Relaxed surfaces of SmCoGa4 (Cmcm)

Miller indices refer to the conventional cell with roughly a = 4.1 Å, b = 15.6 Å, c = 6.5 Å. A slab's termination, or an adsorbate's site, needn't be the most stable one. Unless it was free, the lattice is the bulk crystal's, which may come from another functional.

A (010) slab with C added as an adsorbate (1 C, 4 Co, 16 Ga and 4 Sm atoms), relaxed in RPBE with the first 14 atoms held:
25
Lattice="6.5685 0 0 0 8.3509 0 0 0 23.4087" pbc="T T F"
Ga 3.42 8.274 6.739
Ga 6.432 8.274 6.739
Ga 1.642 1.778 7.398
Ga 1.642 6.406 7.636
Sm 4.926 2.053 8.433
Sm 4.926 6.274 8.479
Ga 0.363 4.176 9.443
Ga 2.921 4.176 9.443
Ga 0.3 8.34 9.578
Ga 2.985 8.34 9.578
Co 1.642 2.108 9.764
Co 1.642 6.242 10.109
Co 4.926 4.197 10.799
Co 4.926 8.331 11.145
Ga 3.616 2.099 11.299
Ga 6.237 2.099 11.299
Ga 3.649 6.255 11.517
Ga 6.204 6.255 11.517
C 1.642 6.25 12.013
Sm 1.642 0.163 12.602
Sm 1.642 4.013 12.623
Ga 4.926 4.213 13.284
Ga 4.926 8.173 13.541
Ga 3.529 2.033 14.147
Ga 6.324 2.033 14.147

A (010) slab with C added as an adsorbate (1 C, 4 Co, 16 Ga and 4 Sm atoms), relaxed in RPBE with the first 14 atoms held:
25
Lattice="6.5685 0 0 0 8.3509 0 0 0 23.4087" pbc="T T F"
Ga 3.42 8.274 6.739
Ga 6.432 8.274 6.739
Ga 1.642 1.778 7.398
Ga 1.642 6.406 7.636
Sm 4.926 2.053 8.433
Sm 4.926 6.274 8.479
Ga 0.363 4.176 9.443
Ga 2.921 4.176 9.443
Ga 0.3 8.34 9.578
Ga 2.985 8.34 9.578
Co 1.642 2.108 9.764
Co 1.642 6.242 10.109
Co 4.926 4.197 10.799
Co 4.926 8.331 11.145
Ga 6.292 2.087 11.232
Ga 6.195 6.233 11.303
Ga 3.558 2.044 11.373
Ga 3.593 6.247 11.411
Sm 1.55 4.3 12.671
Sm 1.442 8.15 12.671
Ga 5.042 4.678 13.305
C 0.018 6.175 13.414
Ga 4.958 7.505 13.543
Ga 5.955 2.244 13.845
Ga 3.599 1.291 14.123

A (010) slab with C added as an adsorbate (1 C, 4 Co, 16 Ga and 4 Sm atoms), relaxed in RPBE with the first 14 atoms held:
25
Lattice="6.5685 0 0 0 8.3509 0 0 0 23.4087" pbc="T T F"
Ga 3.42 8.274 6.739
Ga 6.432 8.274 6.739
Ga 1.642 1.778 7.398
Ga 1.642 6.406 7.636
Sm 4.926 2.053 8.433
Sm 4.926 6.274 8.479
Ga 0.363 4.176 9.443
Ga 2.921 4.176 9.443
Ga 0.3 8.34 9.578
Ga 2.985 8.34 9.578
Co 1.642 2.108 9.764
Co 1.642 6.242 10.109
Co 4.926 4.197 10.799
Co 4.926 8.331 11.145
Ga 3.617 2.099 11.302
Ga 6.236 2.1 11.303
Ga 3.616 6.255 11.454
Ga 6.237 6.254 11.454
Sm 1.641 0.135 12.604
Sm 1.643 4.039 12.603
Ga 4.928 4.303 13.251
Ga 4.928 8.163 13.521
C 1.643 2.102 14.155
Ga 3.568 2.093 14.214
Ga 6.286 2.098 14.216

A (010) slab (4 Co, 16 Ga and 4 Sm atoms), relaxed in RPBE with the first 14 atoms held:
24
Lattice="6.5685 0 0 0 8.3509 0 0 0 23.4087" pbc="T T F"
Ga 3.42 8.274 6.739
Ga 6.432 8.274 6.739
Ga 1.642 1.778 7.398
Ga 1.642 6.406 7.636
Sm 4.926 2.053 8.433
Sm 4.926 6.274 8.479
Ga 0.363 4.176 9.443
Ga 2.921 4.176 9.443
Ga 0.3 8.34 9.578
Ga 2.985 8.34 9.578
Co 1.642 2.108 9.764
Co 1.642 6.242 10.109
Co 4.926 4.197 10.799
Co 4.926 8.331 11.145
Ga 3.586 2.102 11.331
Ga 6.266 2.102 11.331
Ga 3.647 6.26 11.469
Ga 6.206 6.26 11.469
Sm 1.642 4.164 12.431
Sm 1.642 0.04 12.476
Ga 4.926 4.073 13.28
Ga 4.926 0.274 13.514
Ga 0.112 2.165 14.158
Ga 3.172 2.165 14.158

A (010) slab with O added as an adsorbate (4 Co, 16 Ga, 1 O and 4 Sm atoms), relaxed in RPBE with the first 14 atoms held:
25
Lattice="6.5685 0 0 0 8.3509 0 0 0 23.4087" pbc="T T F"
Ga 3.42 8.274 6.739
Ga 6.432 8.274 6.739
Ga 1.642 1.778 7.398
Ga 1.642 6.406 7.636
Sm 4.926 2.053 8.433
Sm 4.926 6.274 8.479
Ga 0.363 4.176 9.443
Ga 2.921 4.176 9.443
Ga 0.3 8.34 9.578
Ga 2.985 8.34 9.578
Co 1.642 2.108 9.764
Co 1.642 6.242 10.109
Co 4.926 4.197 10.799
Co 4.926 8.331 11.145
Ga 3.54 2.08 11.342
Ga 6.281 2.086 11.301
Ga 3.642 6.257 11.442
Ga 6.174 6.257 11.433
Sm 1.535 4.334 12.614
Sm 1.522 8.164 12.658
Ga 4.721 3.92 13.24
O 0.613 6.238 13.261
Ga 4.704 0.259 13.5
Ga 6.474 2.097 14.12
Ga 2.985 2.102 14.237

A (010) slab with O added as an adsorbate (4 Co, 16 Ga, 1 O and 4 Sm atoms), relaxed in RPBE with the first 14 atoms held:
25
Lattice="6.5685 0 0 0 8.3509 0 0 0 23.4087" pbc="T T F"
Ga 3.42 8.274 6.739
Ga 6.432 8.274 6.739
Ga 1.642 1.778 7.398
Ga 1.642 6.406 7.636
Sm 4.926 2.053 8.433
Sm 4.926 6.274 8.479
Ga 0.363 4.176 9.443
Ga 2.921 4.176 9.443
Ga 0.3 8.34 9.578
Ga 2.985 8.34 9.578
Co 1.642 2.108 9.764
Co 1.642 6.242 10.109
Co 4.926 4.197 10.799
Co 4.926 8.331 11.145
Ga 3.552 2.086 11.32
Ga 6.3 2.086 11.32
Ga 3.674 6.269 11.303
Ga 6.178 6.269 11.303
Sm 1.642 4.431 12.745
Sm 1.642 8.103 12.784
Ga 4.926 3.877 13.231
Ga 4.926 0.304 13.498
O 1.642 6.257 13.818
Ga 0.103 2.111 14.192
Ga 3.181 2.111 14.192
